Relaxed surfaces of SnCd14Te16 (I-42m)

Miller indices refer to the conventional cell with roughly a = 13.0 Å, c = 13.0 Å. A slab's termination, or an adsorbate's site, needn't be the most stable one. Unless it was free, the lattice is the bulk crystal's, which may come from another functional.

A (110) slab (28 Cd, 2 Sn and 32 Te atoms), relaxed in r2SCAN+rVV10 with the first 31 atoms held:
62
Lattice="11.1917 0 0 -3.7081 10.5596 0 0 0 30.612" pbc="T T F"
Sn 0 0 11.907
Te 2.798 0.011 11.907
Te -0.917 2.643 11.907
Cd 7.363 2.755 11.907
Te 6.196 5.264 11.907
Te 2.914 7.59 11.907
Cd 0.16 7.86 11.907
Te 2.929 4.133 13.919
Cd 7.489 6.444 14.028
Cd 3.599 9.201 14.028
Te 6.502 1.315 14.175
Te -0.913 6.571 14.175
Te 6.543 9.233 14.184
Cd 3.67 1.511 14.291
Cd 0.21 3.963 14.291
Cd 3.722 5.252 16.321
Te 2.798 0.026 16.494
Te -0.903 2.648 16.494
Cd 7.467 2.64 16.473
Te 6.54 5.305 16.452
Cd 0.017 7.92 16.473
Te 2.839 7.928 16.452
Cd 7.464 10.532 16.625
Cd 7.411 6.791 18.655
Cd 3.952 9.243 18.655
Te 6.536 1.291 18.771
Te 2.801 3.953 18.762
Te -0.948 6.595 18.771
Cd 3.747 1.164 18.918
Cd -0.143 3.921 18.918
Te 6.671 9.413 19.027
Te 2.886 0.052 7.035
Te -0.908 2.74 7.035
Te 6.571 5.447 7.159
Te 2.962 8.005 7.159
Cd 0.294 0.415 7.852
Cd 7.674 3.035 7.926
Cd 0.321 8.246 7.926
Cd 3.948 5.571 8.103
Cd 3.626 1.437 9.347
Cd 0.155 3.897 9.347
Te 6.459 1.263 9.673
Cd 7.42 6.362 9.677
Te -0.949 6.513 9.673
Cd 3.544 9.109 9.677
Te 6.526 9.208 9.673
Te 2.826 3.988 10.026
Sn 3.777 5.33 21.003
Te 6.58 5.259 20.986
Te 2.782 7.951 20.986
Te 10.374 2.275 21.056
Te -1.29 10.541 21.056
Cd 7.588 2.472 21.152
Cd -0.181 7.978 21.152
Cd 4.066 1.511 22.573
Cd 0.079 4.337 22.573
Cd 7.632 7.118 22.899
Cd 4.187 9.559 22.899
Te 2.902 4.095 23.282
Te 6.604 1.399 23.546
Te -0.868 6.695 23.546
Te 6.569 9.27 24.048

A (110) slab (28 Cd, 2 Sn and 32 Te atoms), relaxed in r2SCAN+rVV10 with the first 31 atoms held:
62
Lattice="11.1917 0 0 -3.7081 10.5596 0 0 0 30.6311" pbc="T T F"
Cd 3.722 5.252 11.604
Te 6.54 5.305 11.735
Te 2.839 7.928 11.735
Te 2.798 0.026 11.777
Te -0.903 2.648 11.777
Cd 7.467 2.64 11.756
Cd 0.017 7.92 11.756
Cd 7.464 10.532 11.907
Cd 7.411 6.791 13.938
Cd 3.952 9.243 13.938
Te 2.801 3.953 14.045
Te 6.536 1.291 14.053
Te -0.948 6.595 14.053
Cd 3.747 1.164 14.201
Cd -0.143 3.921 14.201
Te 6.671 9.413 14.31
Te 10.364 2.31 16.321
Cd 7.61 2.58 16.321
Sn 3.742 5.28 16.321
Te 6.54 5.29 16.321
Te 2.825 7.923 16.321
Cd -0.087 8.035 16.321
Te -1.254 10.544 16.321
Te 6.671 9.413 18.332
Cd 3.747 1.164 18.441
Cd -0.143 3.921 18.441
Te 6.536 1.291 18.589
Te 2.801 3.953 18.598
Te -0.948 6.595 18.589
Cd 7.411 6.791 18.705
Cd 3.952 9.243 18.705
Sn 7.317 10.325 6.873
Te 2.732 0.141 7.062
Te -0.772 2.624 7.062
Te 6.054 5.049 7.315
Te 2.758 7.385 7.315
Cd 7.779 2.983 7.793
Cd 0.237 8.328 7.793
Te 2.974 4.196 9.133
Cd 7.309 6.54 9.281
Cd 3.749 9.063 9.281
Cd 3.628 1.418 9.415
Cd 0.136 3.892 9.415
Te 6.486 1.179 9.512
Te -1.037 6.51 9.512
Te 6.577 9.28 9.505
Te 2.745 0.011 20.83
Te -0.899 2.593 20.83
Te 6.553 5.226 20.872
Te 2.76 7.914 20.872
Cd 7.358 10.382 20.867
Cd 7.469 2.527 20.989
Cd -0.091 7.885 20.989
Cd 3.752 5.295 21.06
Cd 4.022 1.682 22.61
Cd 0.254 4.352 22.61
Cd 7.742 6.98 22.659
Cd 4.021 9.618 22.659
Te 2.89 4.077 23.414
Te 6.661 9.399 23.413
Te 6.638 1.468 23.453
Te -0.814 6.75 23.453

A (101) slab (28 Cd, 2 Sn and 32 Te atoms), relaxed in r2SCAN+rVV10 with the first 31 atoms held:
62
Lattice="11.1917 0 0 3.7418 10.5477 0 0 0 30.5403" pbc="T T F"
Cd 3.918 10.444 11.823
Te 2.895 0.304 11.862
Te 6.162 2.611 11.89
Cd 7.455 5.037 11.929
Te 10.245 5.229 11.894
Te 2.805 7.879 11.858
Cd 11.175 7.893 11.876
Te 2.895 3.786 13.875
Cd 7.378 9.217 13.945
Cd 7.329 1.355 14.061
Cd 3.688 6.426 14.109
Te 6.506 6.566 14.129
Te 10.241 1.299 14.158
Cd 11.368 4.023 14.209
Te 10.21 9.219 14.173
Cd 3.636 2.796 16.331
Te 6.468 2.598 16.443
Cd 7.433 5.25 16.447
Te 10.255 5.272 16.45
Te 6.506 10.529 16.437
Sn 14.9 10.524 16.447
Te 13.959 7.889 16.456
Cd 11.015 8.008 16.562
Cd 7.274 1.131 18.684
Te 10.218 1.283 18.735
Te 2.764 3.96 18.72
Cd 11.138 4.046 18.832
Te 6.503 6.564 18.765
Cd 7.577 9.172 18.784
Cd 3.713 6.628 18.948
Te 10.33 9.037 19.018
Sn 7.268 5.517 7.085
Te 2.891 7.726 7.072
Te 6.626 10.429 7.138
Te 6.583 2.687 7.202
Te 10.165 5.144 7.156
Cd 11.443 7.508 7.871
Cd 3.987 10.128 7.916
Cd 3.921 2.315 8.02
Cd 11.215 3.996 9.491
Cd 3.669 6.488 9.468
Cd 7.364 1.494 9.633
Cd 7.352 9.299 9.621
Te 10.227 9.289 9.609
Te 10.2 1.335 9.686
Te 6.532 6.559 9.703
Te 2.779 3.882 9.955
Te 6.547 2.62 20.967
Te 10.334 5.555 21.023
Te 13.567 7.875 21.035
Te 6.508 10.544 20.988
Cd 3.707 2.687 21.127
Cd 7.531 5.29 21.155
Cd 3.704 10.327 21.202
Cd 11.414 3.608 22.622
Cd 3.906 6.256 22.649
Cd 7.699 0.73 22.659
Cd 7.831 8.758 22.681
Te 10.463 8.844 23.396
Te 10.326 1.196 23.454
Te 2.854 3.82 23.518
Te 6.534 6.442 23.503

A (101) slab (28 Cd, 2 Sn and 32 Te atoms), relaxed in r2SCAN+rVV10 with the first 31 atoms held:
62
Lattice="11.1917 0 0 3.7418 10.5477 0 0 0 30.5403" pbc="T T F"
Cd 3.918 10.444 11.823
Te 2.895 0.304 11.862
Te 6.162 2.611 11.89
Cd 7.455 5.037 11.929
Te 10.245 5.229 11.894
Te 2.805 7.879 11.858
Cd 11.175 7.893 11.876
Te 2.895 3.786 13.875
Cd 7.378 9.217 13.945
Cd 7.329 1.355 14.061
Cd 3.688 6.426 14.109
Te 6.506 6.566 14.129
Te 10.241 1.299 14.158
Cd 11.368 4.023 14.209
Te 10.21 9.219 14.173
Cd 3.636 2.796 16.331
Te 6.468 2.598 16.443
Cd 7.433 5.25 16.447
Te 10.255 5.272 16.45
Te 6.506 10.529 16.437
Sn 14.9 10.524 16.447
Te 13.959 7.889 16.456
Cd 11.015 8.008 16.562
Cd 7.274 1.131 18.684
Te 10.218 1.283 18.735
Te 2.764 3.96 18.72
Cd 11.138 4.046 18.832
Te 6.503 6.564 18.765
Cd 7.577 9.172 18.784
Cd 3.713 6.628 18.948
Te 10.33 9.037 19.018
Te 2.901 7.728 7.061
Te 6.646 10.436 7.121
Te 6.606 2.661 7.211
Te 10.213 5.132 7.17
Sn 7.34 5.446 7.166
Cd 11.463 7.524 7.882
Cd 4.008 10.129 7.89
Cd 3.933 2.31 8.029
Cd 11.235 3.969 9.529
Cd 3.669 6.5 9.468
Cd 7.353 9.317 9.615
Te 10.223 9.289 9.609
Te 10.213 1.323 9.667
Cd 7.39 1.475 9.668
Te 6.536 6.573 9.702
Te 2.798 3.892 9.954
Te 2.772 0 20.988
Te 6.546 2.62 20.965
Te 10.33 5.557 21.017
Te 13.574 7.885 21.031
Cd 3.709 2.69 21.127
Cd 7.536 5.285 21.158
Cd 3.713 10.329 21.203
Cd 7.712 0.728 22.645
Cd 11.414 3.613 22.621
Cd 3.914 6.264 22.647
Cd 7.832 8.747 22.668
Te 10.481 8.822 23.343
Te 10.327 1.204 23.455
Te 2.852 3.831 23.512
Te 6.537 6.442 23.508

A (112) slab (28 Cd, 2 Sn and 32 Te atoms), relaxed in r2SCAN+rVV10 with the first 23 atoms held:
62
Lattice="11.1917 0 0 0 18.2623 0 0 0 24.9153" pbc="T T F"
Te 8.704 0 11.139
Cd 11.178 4.414 11.127
Cd 11.178 13.848 11.127
Te 8.36 4.545 11.18
Te 8.36 9.131 11.165
Sn 11.158 9.131 11.155
Te 8.36 13.718 11.18
Cd 7.411 2.12 12.319
Cd 7.411 16.142 12.319
Te 4.622 2.268 12.445
Te 4.622 15.994 12.445
Te 4.656 6.863 12.47
Te 4.656 11.399 12.47
Cd 7.488 6.748 12.666
Cd 7.488 11.515 12.666
Te 0.794 0 13.465
Cd 3.548 0 13.735
Te 0.869 4.545 13.803
Cd 3.691 4.566 13.795
Te 0.883 9.131 13.798
Te 0.869 13.718 13.803
Cd 3.691 13.697 13.795
Cd 3.795 9.131 13.91
Te 8.101 2.258 6.986
Te 8.101 16.004 6.986
Te 4.492 0 8.23
Te 4.372 4.665 8.221
Te 4.125 9.131 8.197
Te 4.372 13.598 8.221
Cd 10.299 2.17 8.434
Cd 10.299 16.092 8.434
Cd 7.222 0 8.688
Cd 6.946 4.001 8.812
Cd 6.946 14.261 8.812
Cd 6.506 9.131 9.231
Cd 3.839 2.295 9.674
Te 0.693 6.87 9.736
Te 0.693 11.392 9.736
Cd 3.839 15.967 9.674
Cd 3.585 6.796 9.84
Cd 3.585 11.466 9.84
Te 1.032 2.039 10.217
Te 1.032 16.224 10.217
Cd 10.796 2.17 14.554
Cd 10.796 16.092 14.554
Cd 10.972 6.768 15.126
Cd 10.972 11.494 15.126
Te 8.103 2.2 15.153
Te 8.103 16.062 15.153
Te 8.225 7.079 15.318
Te 8.225 11.184 15.318
Cd 6.934 4.682 15.76
Cd 6.934 13.58 15.76
Te 4.343 0 16.423
Te 5.135 9.131 16.356
Te 4.304 4.386 16.563
Te 4.304 13.876 16.563
Cd 3.51 6.994 16.858
Cd 3.51 11.268 16.858
Sn 7.003 0 16.983
Te 0.904 7.736 17.64
Te 0.904 10.526 17.64

A (211) slab (28 Cd, 2 Sn and 32 Te atoms), relaxed in r2SCAN+rVV10 with the first 31 atoms held:
62
Lattice="11.1917 0 0 0.0337 18.2829 0 0 0 26.7327" pbc="T T F"
Cd 3.621 2.373 11.409
Cd 3.747 6.628 11.404
Te 6.533 2.276 11.465
Te 6.536 6.811 11.469
Te 6.54 11.447 11.473
Te 6.543 15.982 11.476
Cd 3.722 11.467 11.612
Cd 3.599 16.033 11.627
Te 10.379 4.571 12.464
Cd 7.467 9.128 12.786
Te 10.289 9.124 12.763
Te 10.278 13.681 12.813
Sn 7.484 18.269 12.786
Te 10.282 18.278 12.78
Cd 7.66 4.61 12.871
Cd 7.489 13.645 13.004
Cd 11.172 6.741 13.986
Cd 0.21 11.364 14.015
Te 2.76 2.258 14.094
Cd 11.12 2.486 14.096
Te 2.798 6.852 14.073
Cd 0.16 15.93 14.134
Te 2.929 11.697 14.253
Te 2.914 15.696 14.269
Cd 3.67 9.24 15.24
Cd 3.599 18.151 15.301
Cd 3.725 4.554 15.422
Te 6.547 4.571 15.437
Te 6.502 9.128 15.438
Te 6.196 13.681 15.43
Te 6.543 18.256 15.421
Te 6.841 13.66 7.263
Te 10.529 11.323 8.495
Te 10.476 16.023 8.465
Cd 4.55 13.608 8.561
Cd 7.948 11.795 9.146
Cd 7.893 15.533 9.078
Te 2.84 4.506 9.935
Cd 10.894 13.663 9.997
Te 3.053 18.231 10.005
Te 3.153 9.176 10.053
Te 2.603 13.732 10.315
Cd 0.427 17.67 10.349
Cd 0.524 9.676 10.432
Cd 7.854 11.506 16.108
Cd 7.889 15.764 16.067
Te 10.192 7.113 16.673
Te 10.178 2.11 16.797
Cd 7.356 2.361 16.839
Cd 7.372 6.841 16.808
Te 10.525 11.544 16.797
Te 10.506 15.706 16.868
Cd 11.117 4.636 17.244
Cd 0.559 18.108 17.359
Te 2.901 9.407 18.045
Te 2.542 4.594 18.115
Te 3.203 18.034 18.168
Cd 3.99 2.303 18.549
Cd 3.936 6.956 18.543
Sn 11.191 9.281 18.48
Te 6.443 6.03 19.449
Te 6.475 3.216 19.49

A (110) slab (56 Cd, 4 Sn and 64 Te atoms), relaxed in r2SCAN+rVV10:
124
Lattice="11.1917 0 0 -3.7755 21.1192 0 0 0 32.6423" pbc="T T F"
Te 6.556 2.706 6.834
Sn 10.88 0.255 6.898
Te 6.309 18.53 7.007
Te -1.249 20.734 7.086
Cd 4.114 1.825 7.45
Te 1.959 16.146 7.682
Cd 3.702 18.336 7.907
Te 6.422 14.417 9.071
Te -0.352 16.833 9.088
Cd 7.33 1.742 9.232
Te 6.684 6.494 9.183
Te -0.86 9.155 9.175
Te 2.835 11.84 9.171
Te 2.858 3.863 9.266
Cd 6.784 17.109 9.357
Cd -0.119 19.66 9.441
Cd 3.606 14.505 9.548
Te 10.151 1.23 9.575
Te 2.669 20.124 9.704
Cd 0.228 3.641 10.037
Cd 4.082 6.287 10.004
Cd 7.717 8.922 10.033
Cd 0.221 11.578 9.96
Cd 7.255 13.383 11.519
Cd 7.401 5.342 11.627
Cd 0.015 8.061 11.594
Cd 3.666 2.586 11.703
Cd 3.593 10.845 11.657
Te -1.056 13.304 11.728
Cd 0.217 15.814 11.685
Te 6.485 2.711 11.773
Te -0.963 5.381 11.811
Te 2.841 8.013 11.754
Te 6.458 10.655 11.762
Te 6.616 18.451 11.787
Cd 3.771 18.629 11.836
Te -1.004 21.023 11.764
Te 2.968 15.909 11.911
Cd 11.149 0.062 11.975
Cd 0.147 11.953 13.888
Cd 7.661 1.414 13.953
Cd -0.105 3.836 14.014
Te 2.737 3.983 14.004
Te 6.483 6.712 14.042
Te -0.952 9.32 13.98
Te 6.525 14.484 14.039
Te -0.923 17.179 14.03
Cd 3.696 14.258 14.051
Te 2.79 19.917 14.123
Cd 3.515 6.676 14.168
Cd 7.449 9.524 14.167
Te 2.865 11.655 14.233
Cd 7.305 17.141 14.225
Cd -0.008 19.98 14.204
Te 10.37 1.202 14.369
Te 2.479 0.057 16.321
Cd 3.594 2.594 16.321
Te 6.509 2.738 16.321
Sn 7.415 5.379 16.321
Te 10.217 5.398 16.321
Cd 0.098 8.137 16.321
Te 2.862 8.253 16.321
Te 6.152 10.625 16.321
Cd 7.421 13.077 16.321
Te -0.882 13.225 16.321
Sn 0.025 15.871 16.321
Te 2.819 15.87 16.321
Cd 3.917 18.578 16.321
Te 6.672 18.809 16.321
Te 10.37 1.202 18.273
Te 2.865 11.655 18.41
Cd 7.305 17.141 18.417
Cd -0.008 19.98 18.439
Cd 3.515 6.676 18.474
Cd 7.449 9.524 18.475
Te 2.79 19.917 18.519
Cd -0.105 3.836 18.628
Te 2.737 3.983 18.638
Te 6.483 6.712 18.6
Cd 3.696 14.258 18.591
Te 6.525 14.484 18.603
Te -0.923 17.179 18.612
Cd 7.661 1.414 18.689
Te -0.952 9.32 18.663
Cd 0.147 11.953 18.755
Cd 11.149 0.062 20.667
Te 2.968 15.909 20.731
Te -0.963 5.381 20.832
Cd 3.771 18.629 20.806
Cd 3.666 2.586 20.939
Te 6.485 2.711 20.869
Te 2.841 8.013 20.889
Te 6.458 10.655 20.88
Te -1.056 13.304 20.914
Te 6.616 18.451 20.855
Te -1.004 21.023 20.878
Cd 7.401 5.342 21.015
Cd 0.015 8.061 21.049
Cd 3.593 10.845 20.985
Cd 0.217 15.814 20.957
Cd 7.255 13.383 21.124
Cd 0.228 3.641 22.605
Cd 4.082 6.287 22.638
Cd 7.717 8.922 22.609
Cd 0.221 11.578 22.682
Te 2.669 20.124 22.939
Te 10.151 1.23 23.067
Cd 3.606 14.505 23.094
Cd -0.119 19.66 23.201
Cd 6.784 17.109 23.285
Cd 7.33 1.742 23.41
Te 2.858 3.863 23.376
Te 6.684 6.494 23.459
Te -0.86 9.155 23.467
Te 2.835 11.84 23.472
Te 6.422 14.417 23.572
Te -0.352 16.833 23.554
Cd 3.702 18.336 24.735
Te 1.959 16.146 24.96
Cd 4.114 1.825 25.192
Te 6.309 18.53 25.635
Te -1.249 20.734 25.557
Sn 10.88 0.255 25.744
Te 6.556 2.706 25.808
